Relaxed surfaces of NbSi (Pnma)

Miller indices refer to the conventional cell with roughly a = 6.7 Å, b = 3.7 Å, c = 5.0 Å. A slab's termination, or an adsorbate's site, needn't be the most stable one. Unless it was free, the lattice is the bulk crystal's, which may come from another functional.

A (210) slab (20 Nb and 20 Si atoms), relaxed in r2SCAN:
40
Lattice="5.0232 0 0 0 9.9438 0 0 0 25.4252" pbc="T T F"
Si 4.236 4.385 7.273
Si 3.299 9.357 7.273
Nb 3.081 1.961 7.809
Si 0.61 2.556 7.85
Nb 4.454 6.933 7.809
Si 1.901 7.528 7.85
Nb 1.811 4.89 8.178
Nb 0.701 9.862 8.178
Si 4.431 1.586 9.846
Si 3.104 6.558 9.846
Nb 4.366 4.202 10.014
Nb 3.169 9.174 10.014
Nb 1.918 2.186 10.421
Nb 0.593 7.158 10.421
Si 1.773 4.786 10.711
Si 0.739 9.758 10.711
Si 3.214 3.757 12.344
Si 4.321 8.729 12.344
Nb 4.372 1.413 12.412
Nb 3.163 6.385 12.412
Nb 0.651 4.28 13.013
Nb 1.861 9.252 13.013
Si 1.809 1.935 13.081
Si 0.702 6.907 13.081
Si 3.25 0.906 14.714
Si 4.285 5.878 14.714
Nb 3.105 3.507 15.005
Nb 4.43 8.479 15.005
Nb 0.657 1.491 15.411
Nb 1.855 6.463 15.411
Si 0.592 4.106 15.58
Si 1.919 9.078 15.58
Nb 3.213 0.803 17.247
Nb 4.322 5.775 17.247
Si 4.413 3.137 17.575
Nb 1.942 3.732 17.616
Si 3.122 8.109 17.575
Nb 0.569 8.704 17.616
Si 0.787 1.308 18.153
Si 1.724 6.28 18.153

A (211) slab (20 Nb and 20 Si atoms), relaxed in r2SCAN:
40
Lattice="6.2728 0 0 -1.7723 8.8671 0 0 0 24.793" pbc="T T F"
Si 1.101 2.452 7.401
Nb -1.672 8.856 7.662
Si 4.318 6.265 7.829
Si 0.328 7.091 7.758
Si 5.075 2.277 8.067
Nb 3.108 3.928 8.138
Nb 2.864 0.707 8.233
Nb -0.02 4.599 8.684
Nb 2.18 6.928 9.584
Si 5.073 0.423 9.731
Nb 0.895 1.951 10.149
Si 4.231 5.283 10.123
Nb -0.937 7.637 10.185
Si 1.993 4.369 10.292
Si 2.897 0.359 10.708
Nb 4.093 2.711 10.704
Nb -0.053 4.858 11.771
Si 1.133 7.192 11.972
Si 2.028 3.141 12.326
Nb 3.219 8.821 12.296
Si -0.255 2.344 12.467
Nb 3.054 5.531 12.497
Si -1.133 7.16 12.821
Nb 1.825 0.626 13.022
Nb 3.953 2.773 14.089
Si 5.148 5.125 14.085
Si -0.221 1.116 14.501
Nb 0.877 3.533 14.644
Nb 0.937 6.714 14.608
Si 3.814 0.201 14.67
Si 2.972 5.061 15.062
Nb 4.093 7.424 15.209
Nb 1.792 0.885 16.109
Nb 5.181 4.778 16.56
Nb 4.937 1.557 16.655
Si 2.97 3.208 16.726
Si -0.328 7.261 17.035
Si 1.955 8.086 16.964
Nb 1.672 5.495 17.131
Si 0.672 3.033 17.392

A (111) slab (16 Nb and 16 Si atoms), relaxed in r2SCAN:
32
Lattice="6.2728 0 0 2.2502 7.1743 0 0 0 25.3382" pbc="T T F"
Si 6.089 4.144 7.458
Si 2.873 0.32 7.963
Nb 4.853 1.947 8.268
Nb 1.737 2.75 8.624
Si 0.611 0.424 8.66
Nb 4.01 5.198 8.813
Nb 7.021 6.115 9.194
Si 6.008 3.812 9.796
Si 3.769 3.018 10.194
Nb 2.674 0.71 10.728
Si 2.872 6.289 10.82
Nb 5.877 1.56 11.076
Nb 1.753 3.981 11.43
Si 6.923 6.494 11.736
Nb 4.831 4.855 11.882
Si 3.806 2.494 12.501
Si 1.511 1.761 12.837
Nb 2.736 6.575 13.456
Si 6.917 4.935 13.602
Nb 3.564 0.274 13.908
Nb 5.713 2.695 14.262
Si 4.695 5.141 14.518
Nb 2.644 3.545 14.61
Si 1.548 1.237 15.144
Si 5.582 0.443 15.542
Nb 6.819 5.314 16.144
Nb 3.557 6.231 16.525
Nb 3.58 1.505 16.714
Si 4.706 3.831 16.678
Nb 6.737 2.308 17.07
Si 2.444 3.935 17.375
Si 5.501 0.111 17.88

A (011) slab (16 Nb and 16 Si atoms), relaxed in r2SCAN:
32
Lattice="6.2728 0 0 0 6.5129 0 0 0 26.0812" pbc="T T F"
Nb 0.85 4.465 7.827
Nb 3.986 5.305 7.827
Si 2.004 0.379 8.045
Si 5.14 2.877 8.045
Si 6.031 0.006 8.663
Si 2.895 3.25 8.663
Nb 3.969 1.109 9.73
Nb 0.832 2.147 9.73
Nb 4.971 4.453 10.272
Nb 1.835 5.317 10.272
Si 6.055 0.202 11.195
Si 2.919 3.055 11.195
Si 0.651 3.62 11.888
Si 3.788 6.149 11.888
Nb 1.767 1.147 12.596
Nb 4.904 2.109 12.596
Nb 2.663 4.404 13.485
Nb 5.8 5.366 13.485
Si 3.78 0.364 14.193
Si 0.643 2.892 14.193
Si 4.648 3.458 14.886
Si 1.512 6.311 14.886
Nb 5.732 1.196 15.809
Nb 2.596 2.06 15.809
Nb 0.462 4.366 16.351
Nb 3.599 5.404 16.351
Si 4.673 3.263 17.419
Si 1.536 6.507 17.419
Si 2.427 3.636 18.036
Si 5.563 6.134 18.036
Nb 3.581 1.208 18.254
Nb 0.445 2.048 18.254

A (122) slab (32 Nb and 32 Si atoms), relaxed in r2SCAN:
64
Lattice="6.2728 0 0 2.2502 13.3688 0 0 0 26.7347" pbc="T T F"
Si 5.084 2.188 7.659
Nb 0.792 3.772 7.833
Si 8.322 12.252 7.874
Nb 3.924 4.596 8.02
Si 2.824 2.35 8.289
Si 1.959 6.115 8.564
Nb 3.983 0.139 9.02
Si 5.988 5.614 9.083
Si 5.109 8.621 9.139
Nb 7.085 10.282 9.086
Nb 0.706 1.136 9.187
Nb 4.006 11.153 9.281
Si 2.871 8.948 9.858
Nb 4.887 3.246 10.22
Si 8.256 12.372 10.241
Nb 3.93 6.508 10.338
Nb 1.78 4.103 10.418
Nb 7.09 7.493 10.574
Si 2.852 1.678 10.757
Si 6.02 11.682 10.796
Si 0.612 2.065 11.574
Si 6.023 5.307 11.592
Nb 4.937 9.547 11.762
Nb 3.993 12.893 11.794
Nb 4.823 0.473 12.038
Nb 1.846 10.438 11.958
Si 3.772 4.607 12.155
Si 2.886 7.985 12.193
Si 6.931 8.382 13.028
Si 6.048 11.683 13.142
Nb 1.747 5.848 13.228
Nb 2.691 2.5 13.29
Nb 4.877 6.807 13.445
Nb 5.82 3.458 13.507
Si 3.77 10.993 13.592
Si 0.637 0.925 13.707
Si 4.681 1.322 14.542
Si 3.795 4.699 14.58
Nb 2.744 8.833 14.697
Nb 7.972 12.237 14.777
Nb 5.825 9.782 14.941
Nb 4.881 13.129 14.973
Si 1.545 4 15.143
Si 6.955 7.242 15.161
Si 3.798 10.994 15.938
Si 4.715 7.629 15.977
Nb 0.477 1.814 16.16
Nb 5.787 5.203 16.317
Nb 3.638 2.799 16.397
Nb 2.681 6.06 16.515
Si 7.834 10.303 16.494
Si 4.696 0.358 16.877
Nb 6.861 8.17 17.548
Nb 5.811 11.522 17.454
Si 2.459 0.686 17.596
Nb 2.733 12.393 17.649
Si 1.579 3.693 17.652
Nb 3.584 9.167 17.715
Si 5.609 3.191 18.171
Si 4.743 6.957 18.446
Nb 3.643 4.71 18.715
Nb 6.775 5.535 18.902
Si 7.768 10.423 18.861
Si 2.483 7.119 19.076

A (102) slab (20 Nb and 20 Si atoms), relaxed in r2SCAN:
40
Lattice="3.757 0 0 0 13.9609 0 0 0 25.2556" pbc="T T F"
Si 0.939 12.159 7.218
Si 0.939 8.706 7.476
Nb 0.939 0.872 7.978
Si 2.818 2.728 8.022
Nb 0.939 4.454 7.965
Nb 2.818 10.404 8.146
Nb 2.818 7.067 8.214
Si 2.818 13.125 8.331
Si 0.939 2.675 9.832
Si 0.939 6.172 9.771
Nb 0.939 8.851 10.147
Nb 0.939 12.339 10.088
Nb 2.818 0.888 10.432
Nb 2.818 4.453 10.405
Si 2.818 10.626 10.71
Si 2.818 7.162 10.861
Si 0.939 0.063 12.097
Si 0.939 10.608 12.212
Nb 0.939 6.215 12.44
Nb 0.939 2.752 12.489
Nb 2.818 8.899 12.815
Nb 2.818 12.362 12.767
Si 2.818 4.506 13.044
Si 2.818 1.09 13.159
Si 0.939 7.951 14.394
Si 0.939 4.488 14.546
Nb 0.939 0.265 14.824
Nb 0.939 10.66 14.851
Nb 2.818 6.262 15.108
Nb 2.818 2.775 15.167
Si 2.818 12.438 15.424
Si 2.818 8.942 15.485
Si 0.939 1.989 16.925
Nb 0.939 8.047 17.042
Nb 0.939 4.71 17.109
Si 0.939 12.385 17.233
Nb 2.818 0.28 17.277
Nb 2.818 10.66 17.291
Si 2.818 6.408 17.78
Si 2.818 2.955 18.037

A (110) slab (16 Nb and 16 Si atoms), relaxed in r2SCAN:
32
Lattice="5.0232 0 0 0 7.5189 0 0 0 27.3299" pbc="T T F"
Si 0.564 1.132 7.712
Nb 3.041 0.259 7.772
Si 3.323 5.305 7.957
Nb 0.704 6.125 8.737
Nb 4.455 3.216 9.204
Si 1.904 3.846 9.161
Si 4.423 0.693 9.777
Nb 1.924 1.421 10.147
Nb 3.162 6.061 10.659
Si 0.72 6.825 11.165
Si 3.138 3.574 11.331
Nb 0.621 4.297 11.72
Nb 4.362 1.414 12.228
Si 1.788 2.123 12.713
Si 4.305 6.401 13.028
Nb 1.853 7.124 13.467
Nb 3.17 4.169 13.863
Si 0.719 4.891 14.302
Si 3.235 1.651 14.617
Nb 0.661 2.36 15.102
Nb 4.402 6.996 15.61
Si 1.886 0.2 15.998
Si 4.303 4.468 16.165
Nb 1.861 5.232 16.671
Nb 3.099 2.353 17.182
Si 0.6 3.081 17.553
Nb 0.568 0.557 18.126
Si 3.119 7.447 18.169
Nb 4.32 5.168 18.593
Si 1.7 5.988 19.373
Si 4.46 2.642 19.618
Nb 1.983 3.515 19.558

A (321) slab (32 Nb and 32 Si atoms), relaxed in r2SCAN:
64
Lattice="9.0425 0 0 4.02 9.9442 0 0 0 25.0863" pbc="T T F"
Si 6.185 8.211 7.451
Si 8.099 2.255 7.615
Si 11.242 8.18 7.616
Si 3.827 1.954 7.942
Nb 4.185 6.596 7.905
Nb 4.143 9.851 7.884
Nb 6.126 0.663 8.137
Nb 5.891 3.695 8.194
Si 3.347 4.236 8.401
Si 8.448 4.279 8.78
Si 9.231 8.212 8.869
Nb 1.406 2.567 9.049
Nb 10.499 5.915 9.142
Nb 7.285 6.55 9.358
Nb 7.226 9.82 9.378
Si 5.204 8.078 9.595
Si 0.748 0.383 10.224
Nb 11.757 8.554 10.311
Nb 7.642 1.876 10.355
Si 5.656 0.128 10.52
Si 6.618 4.256 10.505
Nb 4.571 2.556 10.551
Nb 4.488 5.772 10.597
Si 2.484 4.088 10.828
Nb 9.046 4.539 11.527
Si 11.114 6.364 11.561
Nb 8.923 7.84 11.675
Si 3.708 0.257 11.91
Si 6.963 6.174 11.907
Nb 5.729 8.544 12.048
Nb 1.657 1.893 12.072
Si 8.62 0.103 12.263
Si 8.251 2.41 12.824
Nb 6.172 0.619 13.015
Nb 6.12 3.913 13.039
Si 4.121 2.256 13.176
Si 4.886 6.283 13.179
Nb 2.926 4.617 13.412
Si 9.778 6.093 13.526
Nb 11.846 7.918 13.559
Si 9.365 8.369 14.258
Nb 7.361 6.685 14.489
Nb 7.278 9.901 14.535
Si 2.173 2.384 14.566
Si 5.231 8.201 14.581
Nb 9.229 0.636 14.731
Nb 9.135 3.903 14.775
Si 7.081 2.13 14.862
Si 6.645 4.379 15.492
Nb 4.623 2.637 15.709
Nb 4.564 5.907 15.729
Nb 10.393 6.542 15.945
Nb 10.443 9.89 16.037
Si 2.618 4.245 16.217
Si 3.401 8.178 16.306
Si 8.502 8.221 16.685
Nb 1.704 1.849 16.949
Nb 5.958 8.762 16.892
Si 4.003 0.559 17.144
Nb 7.706 2.606 17.202
Nb 7.664 5.861 17.181
Si 8.773 0.258 17.471
Si 9.649 4.277 17.471
Si 5.664 4.246 17.636

A (112) slab (24 Nb and 24 Si atoms), relaxed in r2SCAN:
48
Lattice="7.5189 0 0 -3.7546 8.2217 0 0 0 25.4551" pbc="T T F"
Si 0.619 1.95 7.523
Si 3.481 4 7.62
Si 1.989 5.903 7.551
Si -2.569 7.851 7.569
Nb 3.185 1.442 7.688
Nb 5.93 3.314 7.655
Nb 6.149 0.242 8.268
Nb -0.448 6.52 8.282
Nb 1.412 3.884 9.295
Nb 4.201 5.95 9.315
Si 4.025 0.198 9.697
Si -0.638 2.19 9.737
Si -1.098 4.571 9.794
Si 1.68 6.464 9.891
Nb 1.503 0.762 10.033
Nb 4.268 2.818 9.999
Nb 6.041 0.366 11.432
Nb -0.565 6.571 11.401
Si 2.109 2.819 11.566
Si 4.9 4.758 11.654
Si -3.088 7.12 11.708
Si 3.54 0.905 11.882
Nb -0.404 3.337 12.082
Nb 2.393 5.395 12.12
Nb 1.381 0.855 13.335
Nb 4.178 2.914 13.373
Si 0.234 5.346 13.573
Si 3.108 7.353 13.747
Si 6.393 1.493 13.801
Si 1.665 3.432 13.889
Nb -2.267 5.885 14.023
Nb 0.584 7.901 14.054
Nb 2.271 5.489 15.422
Nb -0.494 3.433 15.456
Si -1.661 8.008 15.564
Si 4.872 1.68 15.661
Si 4.412 4.06 15.718
Si -0.251 6.053 15.758
Nb 7.092 0.3 16.14
Nb 2.362 2.367 16.16
Nb -2.376 6.009 17.187
Nb 0.467 7.952 17.173
Si 0.293 2.251 17.835
Nb 5.363 2.937 17.8
Nb 0.589 4.809 17.767
Si 1.785 0.348 17.904
Si 3.155 4.301 17.932
Si 2.588 6.622 17.886

A (110) slab (16 Nb and 16 Si atoms), relaxed in r2SCAN:
32
Lattice="5.0232 0 0 0 7.5189 0 0 0 27.5143" pbc="T T F"
Si 3.247 7.323 7.386
Nb 0.684 0.285 8.069
Si 1.952 5.603 8.378
Nb 4.495 5.128 8.583
Si 4.301 2.485 8.748
Nb 1.879 3.303 9.594
Nb 3.11 0.391 10.013
Si 0.63 1.204 10.371
Si 3.118 5.4 10.632
Nb 0.609 6.173 10.996
Nb 4.35 3.253 11.525
Si 1.764 4.024 12.035
Si 4.327 0.756 12.291
Nb 1.856 1.5 12.685
Nb 3.155 6.096 13.121
Si 0.706 6.782 13.592
Si 3.217 3.568 13.922
Nb 0.643 4.254 14.393
Nb 4.368 1.33 14.829
Si 1.815 2.075 15.224
Si 4.275 6.325 15.479
Nb 1.839 7.096 15.99
Nb 3.12 4.176 16.519
Si 0.607 4.949 16.882
Si 3.142 1.626 17.144
Nb 0.598 2.439 17.501
Nb 4.39 7.046 17.92
Si 1.79 0.346 18.766
Nb 1.983 5.221 18.931
Si 4.464 4.746 19.136
Nb 3.196 2.546 19.446
Si 0.736 3.026 20.128
